Relaxed structures: amorphous Si23As18Se41Te18

A learned potential made each cell by melting and quenching, and DFT then relaxed it at 0 K.

A cell of the glass, with its volume free (18 As, 41 Se, 23 Si and 18 Te atoms), relaxed in r2SCAN+rVV10:
100
Lattice="14.6648 0 0 0 14.6648 0 0 0 14.6648" pbc="T T T"
As 14.446 11.468 0.084
Se 5.039 13.263 0.131
Se 7.451 7.853 0.16
Te 12.018 10.74 0.821
Si 5.425 8.254 1.104
Se 4.079 6.399 1.229
As 7.733 10.08 1.154
Se 12.393 4.819 1.37
Se 8.68 13.356 1.412
Si 6.502 13.991 1.644
Si 13.843 0.098 1.75
Se 0.299 2.092 1.859
Te 11.486 0.937 2.15
Te 6.021 1.767 2.166
As 14.537 7.676 2.342
Si 0.525 11.55 2.372
Si 12.941 2.941 2.581
Te 3.037 11.446 2.66
Si 12.518 6.517 2.909
Se 6.144 9.425 2.924
Te 10.446 7.945 2.997
Si 3.795 6.046 3.473
Se 14.332 13.379 3.516
Se 2.007 4.629 3.589
Te 14.087 9.796 3.813
Se 6.263 13.078 3.765
Si 1.041 6.65 4.159
Si 6.517 0.595 4.321
Se 5.737 5.134 4.275
Se 2.936 7.87 4.552
Te 10.701 12.298 4.63
Se 8.67 1.231 4.807
Te 2.381 0.17 4.86
Se 12.888 3.263 4.851
Si 12.686 5.531 5.042
Te 2.747 12.158 5.3
Si 10.592 8.033 5.519
Si 9.415 14.026 5.902
Te 4.698 1.406 6.019
Se 14.489 6.457 6.1
Se 8.796 9.322 6.145
Se 10.788 5.875 6.274
Si 5.694 5.694 6.513
Se 5.707 7.988 6.627
Se 12.233 9.22 6.584
Si 10.557 10.746 6.634
Se 7.663 12.985 6.908
Se 10.919 0.408 7.27
Te 7.631 4.346 7.346
Se 13.939 12.492 7.693
Se 3.842 5.266 7.772
Te 0.002 1.964 7.919
As 4.819 14.135 7.931
Se 2.106 8.467 7.985
Si 4.169 7.499 8.27
As 7.129 0.182 8.37
Si 11.935 13.39 8.439
Te 12.313 3.201 8.652
Se 10.503 11.618 8.787
As 7.194 9.186 9.165
As 9.343 7.868 9.375
As 3.523 0.884 9.499
As 8.785 5.417 9.499
Se 0.445 5.696 9.73
Si 14.232 11.45 9.744
Se 13.727 9.224 9.79
As 0.188 0.265 9.883
Si 1.331 9.119 10.045
Se 5.19 8.181 10.182
Te 5.234 12.045 10.228
Se 1.787 11.355 10.323
As 5.39 2.281 10.385
Si 13.385 4.447 10.511
As 7.404 13.556 10.473
As 12.444 14.546 10.483
Te 9.176 2.232 11.223
Se 7.054 5.556 11.163
Se 13.076 12.443 11.444
As 3.883 13.964 11.433
Se 3.815 5.356 11.561
Se 11.681 5.55 11.592
Te 7.786 9.943 11.634
Si 1.614 5.881 11.707
Se 1.031 1.545 11.822
As 9.582 8.071 11.819
As 6.084 0.411 11.964
Se 1.944 8.149 12.021
As 4.062 3.084 12.327
Si 14.226 3.215 12.264
Si 7.791 3.92 12.528
Si 10.81 3.648 12.58
Te 10.356 10.792 13.203
Se 12.464 2.289 13.387
Se 0.622 4.854 13.499
Te 9.419 13.583 13.639
Se 5.973 3.416 13.801
As 6.122 11.146 14.023
Se 9.349 4.45 14.144
Se 4.252 9.696 14.39
Se 14.513 13.858 14.447

A cell of the glass, with its volume free (18 As, 41 Se, 23 Si and 18 Te atoms), relaxed in r2SCAN+rVV10:
100
Lattice="14.5664 0 0 0 14.5664 0 0 0 14.5664" pbc="T T T"
As 13.675 2.199 0.217
As 5.441 4.858 0.26
As 11.086 11.703 0.482
Se 7.668 3.904 0.653
Te 5.096 11.24 0.728
Te 2.771 7.583 0.814
Te 0.51 12.822 0.975
Si 8.108 13.509 1.091
Te 13.026 7.974 1.254
Se 6.389 0.38 1.454
Se 11.903 3.287 1.458
Se 6.726 7.666 1.562
Si 4.779 8.928 1.635
As 7.559 11.287 1.635
As 0.569 1.879 2.236
Te 10.267 13.58 2.325
As 11.163 9.252 2.614
Se 1.572 11.168 2.597
As 13.731 14.416 2.678
Se 3.39 14.457 3.107
Si 13.428 3.228 3.152
Se 10.186 5.854 3.245
Se 14.439 5.267 3.494
Si 6.065 7.307 3.757
Se 12.73 10.718 3.765
Se 4.489 8.954 3.925
Te 5.097 4.974 3.986
Si 2.038 12.876 4.034
Se 7.969 2.36 4.195
As 11.844 7.453 4.152
Se 6.772 13.304 4.551
Se 0.074 13.754 4.795
Se 12.243 2.298 4.876
Si 4.587 13.906 4.962
Si 8.84 5.818 5.06
Si 7.151 4.227 5.238
Se 7.736 7.829 5.26
Se 9.727 11.646 5.372
Si 7.105 0.756 5.568
Si 0.772 4.901 5.588
Se 1.412 2.66 5.746
Si 11.696 10.509 5.793
Se 3.302 12.223 5.829
As 2.417 6.551 5.919
Se 4.99 1.16 6.316
Te 0.787 8.555 6.32
Se 11.199 8.376 6.395
Si 13.811 2.666 6.509
Se 10.231 5.241 6.76
Se 6.334 10.648 6.956
Se 8.77 0.764 7.086
Se 13.705 4.829 7.203
Si 8.466 11.474 7.237
Te 13.33 11.592 7.396
As 6.64 4.185 7.627
Te 5.617 6.584 7.68
Se 13.16 1.104 8.032
Si 8.395 13.506 8.413
Si 8.828 4.751 8.486
Se 2.377 0.435 8.641
Te 3.137 5.552 8.558
As 14.36 7.658 8.566
Te 8.97 9.964 9.233
Se 9.872 2.907 9.334
As 6.324 10.691 9.36
Si 0.336 1.082 9.486
Te 13.14 9.859 9.524
Se 2.473 11.333 9.542
As 2.037 7.845 9.65
Te 6.28 13.326 9.724
Se 10.187 13.777 9.771
Se 8.907 6.37 10.095
Si 2.077 13.463 10.291
Se 0.999 2.989 10.526
Se 12.678 5.418 10.688
Se 14.454 13.889 10.879
Si 10.913 4.001 11.05
Te 4.338 4.299 10.993
As 10.209 11.713 11.129
Si 13.782 3.72 11.778
Se 1.484 6.851 11.772
Si 2.977 11.081 11.781
Se 12.046 2.245 12.016
Se 4.408 9.293 12.02
As 9.003 4.912 12.093
As 8.038 11.711 12.399
Te 3.541 13.47 12.365
Te 5.733 6.118 12.452
Se 7.86 1.186 12.575
Se 11.754 9.778 12.667
Si 2.521 8.471 13.03
Se 1.222 10.364 13.057
Te 11.215 13.592 13.234
As 12.23 7.592 13.33
Si 8.663 13.771 13.405
Se 0.149 4.178 13.822
Te 9.919 6.446 13.973
Se 4.607 2.687 14.07
As 9.014 10.455 14.322
Si 6.728 1.975 14.443

A cell of the glass, with its volume free (18 As, 41 Se, 23 Si and 18 Te atoms), relaxed in r2SCAN+rVV10:
100
Lattice="14.7378 0 0 0 14.7378 0 0 0 14.7378" pbc="T T T"
Se 10.113 3.732 0.032
Si 7.208 12.667 0.161
Si 4.336 10.553 0.285
Si 11.867 5.203 0.516
Se 13.626 3.787 0.619
Te 6.842 10.227 0.584
Se 12.717 13.117 0.923
Te 7.561 6.932 1.147
Si 1.151 10.625 1.179
As 0.522 5.487 1.295
Si 10.516 12.838 1.422
Se 2.263 3.799 1.588
As 5.597 5.317 1.615
Se 1.156 12.929 1.551
Se 13.96 9.509 1.758
Se 6.374 13.922 1.892
As 2.664 7.677 2.05
As 3.142 10.06 2.32
Se 11.644 6.481 2.421
Se 10.597 10.758 2.415
Si 12.804 11.35 2.398
As 8.928 4.747 2.871
Se 10.016 14.512 2.879
Te 6.724 3.306 2.967
As 4.355 6.433 3.472
As 8.074 8.076 3.478
Si 7.961 13.769 3.521
Si 0.592 13.239 3.768
Se 10.609 3.223 3.859
Se 0.093 0.732 3.985
Si 12.02 4.976 4.155
Te 5.685 8.508 4.339
Se 14.232 4.398 4.438
Se 13.593 11.942 4.47
Se 8.636 6.166 4.84
Se 8.177 11.841 4.771
Te 3.306 2.349 4.921
Se 7.121 0.429 5.099
Se 2.34 13.1 5.25
Si 1.715 0.534 5.606
Se 0.219 7.987 5.625
Si 14.032 5.95 6.149
Se 11.764 6.24 6.056
Te 12.082 1.715 6.378
Si 7.681 13.355 6.429
Se 3.079 9.914 6.488
Te 6.633 4.075 6.593
Se 3.395 6.28 6.846
Si 1.946 8.016 7.099
Se 11.255 13.134 7.066
Te 9.582 1.796 7.229
Te 4.728 2.129 7.321
Te 9.715 9.336 7.448
Se 5.848 12.813 7.686
As 6.448 10.426 7.829
As 2.201 4.443 7.9
Te 1.075 0.985 8.03
Se 14.522 11.887 8.063
Se 14.635 5.312 8.235
Se 12.141 9.618 8.152
As 9.28 13.789 8.187
Si 12.302 11.846 8.643
Se 7.443 6.703 8.819
Si 3.114 10.1 8.77
As 9.689 3.704 9.138
As 7.226 4.317 9.184
As 8.539 10.808 9.226
Si 0.922 13.462 9.247
Se 1.528 8.536 9.306
Se 12.474 0.981 9.653
Se 5.167 9.597 9.678
Te 3.13 12.383 9.78
Te 3.211 5.104 10.244
Se 10.906 6.859 10.182
Te 4.989 1.228 10.541
Si 8.668 7.153 10.694
Te 11.668 12.109 11.069
As 9.471 2.44 11.287
Se 0.422 13.866 11.441
Si 12.918 14.286 11.355
Si 11.822 2.206 11.461
Se 13.129 4.1 11.457
Te 8.268 9.469 11.526
Si 3.542 3.022 11.593
Si 11.499 5.604 11.979
Se 7.85 5.797 12.385
Si 9.647 4.398 12.612
Se 1.73 2.264 12.794
As 5.928 12.919 12.929
Te 6.17 0.746 12.996
Se 12.309 0.754 13.195
As 3.516 9.189 13.245
Se 4.686 4.066 13.302
Te 1.114 10.145 13.439
As 1.397 6.083 13.717
Se 12.073 6.926 13.757
Si 2.509 4.023 14.052
Se 9.355 12.988 14.207
Se 3.945 12.713 14.348
As 3.532 7.108 14.544

A cell of the glass, with its volume free (18 As, 41 Se, 23 Si and 18 Te atoms), relaxed in r2SCAN+rVV10:
100
Lattice="14.7369 0 0 0 14.7369 0 0 0 14.7369" pbc="T T T"
Te 6.288 6.349 0.016
Te 3.024 1.746 0.082
Se 8.321 13.026 0.253
Se 13.365 10.742 0.396
Si 13.84 6.117 0.475
Se 11.94 7.401 0.625
Se 5.89 10.279 0.931
Si 8.096 10.9 1.073
Se 6.813 1.545 1.314
As 2.465 4.016 1.261
Si 4.625 0.968 1.809
Se 4.781 13.428 1.79
Si 6.989 14.066 1.783
As 0.272 3.249 2.102
Te 11.222 3.103 2.288
Se 3.386 7.274 2.283
Te 12.961 0.033 2.576
Te 9.456 5.242 2.67
As 14.307 5.535 2.764
Se 9.327 10.622 2.99
As 0.828 14.675 3.024
Se 7.142 7.758 3.143
Te 2.036 10.352 3.091
As 14.573 11.684 3.251
Si 3.588 3.782 3.377
Se 5.714 4.558 3.538
Si 1.554 6.656 3.621
Si 5.159 6.762 3.692
Se 3.933 1.568 3.922
Se 7.874 14.102 3.892
As 0.695 2.101 4.288
Si 8.182 11.922 4.487
Te 13.304 9.557 4.595
As 13.03 1.604 4.671
Si 0.915 8.718 4.698
Se 6.117 11.02 4.86
Se 2.387 4.98 4.98
Se 0.713 13.259 5.026
Si 6.767 8.826 5.137
Te 9.824 4.841 5.347
As 8.24 2.739 5.55
Se 4.902 7.654 5.799
As 9.989 1.007 6.022
Se 9.689 12.084 6.186
Te 13.199 7.023 6.483
Se 8.588 8.521 6.452
Te 13.677 14.632 6.573
Se 1.669 9.157 6.83
Se 2.858 1.863 7.405
As 8.782 13.983 7.417
Se 6.876 3.297 7.458
Te 11.651 2.089 7.713
As 0.969 3.345 7.707
Si 14.434 8.606 7.925
Te 2.3 5.57 8.216
Se 3.282 12.076 8.169
As 7.363 8.63 8.55
Se 13.178 10.468 8.596
Se 6.839 10.991 8.635
As 10.174 5.075 8.73
Se 10.418 13.39 9.096
Si 8.242 3.776 9.225
Se 5.341 0.254 9.433
Si 4.708 10.819 9.448
Se 13.523 4.89 9.534
Si 3.465 1.526 9.556
Te 3.963 8.416 9.638
Si 10.807 0.8 9.723
Si 3.72 13.452 9.935
Se 9.347 8.71 9.95
Se 0.33 7.957 10.061
As 0.406 3.225 10.161
Si 9.27 6.476 10.432
Se 2.005 0.052 10.588
As 11.507 4.098 10.588
Te 6.953 5.466 10.619
Si 13.868 9.773 10.645
Te 8.68 1.713 10.674
As 2.206 4.869 10.727
Se 12.821 0.822 10.852
Se 4.017 3.271 10.912
Se 4.535 11.957 11.45
Se 0.415 11.282 11.806
Se 12.12 9.14 12.019
As 10.959 6.018 12.115
Se 6.409 9.037 12.074
As 4.039 8.694 12.26
Se 11.469 12.49 12.446
Si 12.273 14.595 12.833
Te 4.011 6.177 13.123
Si 13.565 12.045 13.265
Te 13.602 4.061 13.635
Te 9.446 4.562 13.686
Se 14.256 14.137 13.898
Se 0.437 7.563 13.993
Si 13.202 8.751 14.026
Se 10.759 0.97 14.078
Si 6.864 8.75 14.263
Se 9.071 9.346 14.445
Si 11.378 3.174 14.515

A cell of the glass, with its volume free (18 As, 41 Se, 23 Si and 18 Te atoms), relaxed in r2SCAN+rVV10:
100
Lattice="14.6427 0 0 0 14.6427 0 0 0 14.6427" pbc="T T T"
As 2.114 12.337 0.036
As 5.88 7.194 0.61
Si 11.734 9.296 0.626
Te 11.42 11.798 0.749
Se 7.395 3.825 0.758
Se 9.814 8.045 0.832
As 0.44 10.701 0.826
Te 6.474 0.398 1.069
Se 3.886 11.304 1.346
Se 11.506 4.844 1.456
Te 2.916 2.689 1.709
Se 2.288 7.869 1.86
Se 10.247 1.321 2.043
Si 8.054 2.071 2.071
As 7.319 5.81 2.127
Se 13.047 8.293 2.226
Te 7.425 12.714 2.16
Se 2.482 0.204 2.33
Si 11.192 6.943 2.301
Se 13.767 1.985 2.372
As 2.159 10.174 2.607
Si 12.801 3.92 3.104
Si 0.95 3.081 3.269
Se 0.034 5.189 3.514
Se 5.345 5.373 3.492
Se 4.855 9.041 4.179
Si 10.024 1.736 4.274
Se 7.845 2.412 4.324
Se 10.104 7.043 4.283
Si 1.907 0.154 4.558
Se 0.212 13.231 4.553
Si 5.347 6.988 5.092
Se 4.732 12.29 5.059
As 3.963 2.685 5.196
Te 10.588 14.048 5.248
Te 11.632 3.378 5.309
As 1.483 2.306 5.47
Se 12.704 9.226 5.556
As 1.607 9.843 5.823
As 11.949 6.933 5.851
Si 3.998 10.302 5.942
Si 3.458 13.922 6.045
Te 8.266 10.869 6.052
Se 7.282 7.477 6.166
Se 3.554 6.344 6.348
As 8.225 13.493 6.428
Si 0.763 12.026 6.46
Se 4.849 0.942 6.677
Si 4.248 4.231 7.035
Se 6.532 4.041 7.301
As 10.303 7.811 7.502
Si 13.356 9.58 7.698
Se 13.433 11.888 7.652
Te 8.795 1.726 7.807
Se 2.225 13.16 7.812
As 10.087 14.087 7.939
Si 7.34 6.07 8.003
Se 4.82 9.727 8.008
Si 6.764 10.948 8.064
Se 9.602 5.649 8.328
Te 1.086 8.913 8.255
Te 13.77 4.774 8.52
As 1.633 5.635 8.649
Se 6.158 13.151 8.58
Se 3.084 3.659 8.904
Se 11.903 8.631 9.182
Se 6.313 7.065 9.671
Se 14.24 0.008 9.849
Se 11.6 2.284 9.806
Se 7.978 10.527 9.976
As 5.512 1.46 10.154
Si 7.835 1.483 10.184
Si 7.323 12.666 10.52
Se 9.05 14.165 10.834
Se 2.017 6.251 10.939
Si 13.482 5.164 10.997
As 3.857 12.198 11.06
Si 13.234 1.524 11.207
Se 8.401 3.435 11.289
As 14.529 7.29 11.296
Se 0.468 11.445 11.372
Si 10.645 3.337 11.577
Si 0.664 13.701 11.627
Se 2.848 14.35 11.604
Se 11.333 5.52 11.726
Te 5.118 5.469 11.861
Te 0.046 3.315 12.244
Te 5.185 2.563 12.386
Si 2.398 11.169 12.62
Te 5.92 12.604 12.606
As 12.016 0.211 12.747
Se 2.963 8.995 12.935
Te 7.159 6.973 12.952
Se 12.768 9.07 13.255
Se 11.057 2.255 13.582
As 14.224 7.196 13.781
Te 14.419 14.562 13.858
Te 3.945 5.581 14.532
Si 1.351 8.668 14.561
Te 8.783 11.707 14.625

A cell of the glass, with its volume free (18 As, 41 Se, 23 Si and 18 Te atoms), relaxed in r2SCAN+rVV10:
100
Lattice="14.6093 0 0 0 14.6093 0 0 0 14.6093" pbc="T T T"
Se 8.882 0.394 0.226
Se 3.596 4.929 0.183
Se 13.497 12.502 0.193
Si 7.636 2.36 0.413
Se 5.236 14.015 0.432
Te 11.612 3.41 0.494
As 1.662 10.14 0.734
Te 11.972 8.02 0.79
Si 5.474 1.625 1.066
As 1.085 12.505 1.166
As 9.206 5.769 1.605
Se 0.44 1.409 1.677
Se 10.264 11.082 1.723
Si 13.668 3.286 1.891
Se 0.294 5.223 1.857
As 4.574 8.379 1.907
As 3.761 10.741 1.993
Si 12.237 12.161 2.058
Te 8.958 3.275 2.529
As 11.444 6.17 2.595
Te 7.047 9.064 2.892
Se 11.422 14.082 3.03
Se 7.532 13.032 3.191
Si 0.639 11.869 3.392
Si 9.752 12.542 3.404
Te 5.264 1.629 3.586
Se 13.259 10.806 3.575
As 8.265 6.799 3.756
As 6.645 3.826 3.946
As 10.361 8.088 3.964
As 2.355 10.35 4.032
Se 13.042 3.067 4.113
Se 2.242 3.719 4.604
Se 1.061 13.728 4.645
Te 14.348 6.709 5.105
Si 0.095 4.189 5.209
Se 9.048 0.994 5.339
Te 5.932 10.04 5.259
Si 7.404 12.125 5.291
As 2.954 12.362 5.379
Si 7.953 2.966 5.734
Se 2.171 7.169 5.772
Te 9.813 11.654 5.764
Se 9.772 4.38 5.902
Te 10.979 7.735 6.51
Se 14.508 10.042 6.731
Se 3.154 1.019 6.814
Si 2.276 3.152 6.827
Se 6.26 13.349 6.849
Se 7.043 6.77 6.984
Si 7.823 0.422 7.175
Si 9.212 6.118 7.244
Si 1.662 11.465 7.182
Se 0.075 3.417 7.364
Si 1.429 8.526 7.484
Se 6.797 2.424 7.626
As 0.474 13.31 8.06
Se 3.075 9.983 8.236
Se 3.72 4.121 8.289
Te 7.519 8.83 8.504
Se 12.519 0.588 8.597
Si 2.215 0.154 8.725
As 3.248 6.466 8.764
As 10.461 1.706 8.948
Se 9.068 14.307 8.877
Te 0.711 6.984 9.318
Se 9.691 5.647 9.441
Se 1.302 1.737 10.068
Se 11.895 8.78 10.05
Se 3.819 13.884 10.105
Se 9.004 11.154 10.22
Si 8.072 7.086 10.276
As 12.101 13.539 10.332
Te 14.479 12.367 10.394
Te 6.334 5.349 10.71
Te 3.957 6.584 11.267
Se 5.624 10.323 11.298
Si 10.203 9.55 11.37
Si 2.888 0.857 11.478
Te 10.307 2.072 11.572
Se 6.971 13.954 11.678
Si 7.372 11.715 11.768
As 13.235 9.17 12.039
Se 4.506 2.292 12.21
Se 8.848 7.949 12.266
Te 12.422 0.526 12.383
Te 2.338 10.479 12.805
Te 0.326 3.451 12.882
Se 11.461 10.561 12.97
Se 1.804 14.429 13.202
As 13.044 6.899 13.286
Se 7.636 3.911 13.543
Se 0.873 7.181 13.486
As 4.8 10.618 13.535
Si 7.236 13.741 13.945
Se 7.939 11.534 13.972
Si 1.56 1.787 14.322
Se 5.269 8.295 14.253
Si 3.758 2.675 14.38
Si 1.314 5.147 14.417
